Relaxed point defects in ZrPdAl (Amm2)

Each is one defect in a periodic cell, named by the atoms that it adds and removes. Nearby atoms may have rearranged, and its site needn't be the most stable one. Unless it was free, the lattice is the bulk crystal's, which may come from another functional.

One Al vacancy (Al15Pd16Zr16, net moment 3.2 μB), relaxed in PBEsol:
47
Lattice="8.3738 -5.3212 0 -8.3738 -5.3212 0 0 5.3212 -9.0712" pbc="T T T"
Zr 1.522 -0.022 -9.055
Zr 6.852 -0.022 -9.055
Al 4.187 -1.301 -8.378
Al -4.187 -1.093 -8.378
Al 4.187 1.299 -8.395
Al 2.124 -2.715 -7.555
Al -2.065 -2.633 -7.556
Al -2.124 2.606 -7.555
Al 2.065 2.689 -7.556
Pd 0.002 -4.013 -6.814
Pd 0.032 -1.325 -6.812
Pd 8.342 -1.325 -6.812
Pd -0.002 1.308 -6.814
Zr -2.519 -5.315 -6.058
Pd 4.187 -2.668 -6.053
Pd -4.187 -2.646 -6.086
Zr 2.519 0.006 -6.058
Zr 2.505 -5.335 -6.02
Zr -2.505 -0.014 -6.02
Pd 0.005 -5.324 -4.566
Pd -0.005 -0.003 -4.566
Zr -6.864 -2.656 -4.543
Zr -1.51 -2.656 -4.543
Zr 1.527 -2.649 -4.53
Zr 6.847 -2.649 -4.53
Al -4.187 -3.942 -3.885
Al -4.187 -1.378 -3.859
Al 4.187 -1.375 -3.858
Al 4.187 -3.947 -3.843
Al -2.054 -5.323 -3.012
Al 2.055 -5.323 -2.996
Al -2.055 -0.002 -2.996
Al 2.054 -0.002 -3.012
Pd -0.005 -9.293 -2.281
Pd 0.002 -6.672 -2.269
Pd 0.005 -3.972 -2.281
Pd -0.002 -1.35 -2.269
Zr 2.515 -7.989 -1.567
Zr -2.515 -2.668 -1.567
Zr -2.518 -7.992 -1.517
Pd -4.187 -5.26 -1.54
Pd 4.187 -5.339 -1.537
Zr 2.518 -2.671 -1.517
Pd 0.023 -7.995 -0.025
Zr -6.871 -5.337 -0.015
Zr -1.503 -5.337 -0.015
Pd -0.023 -2.674 -0.025
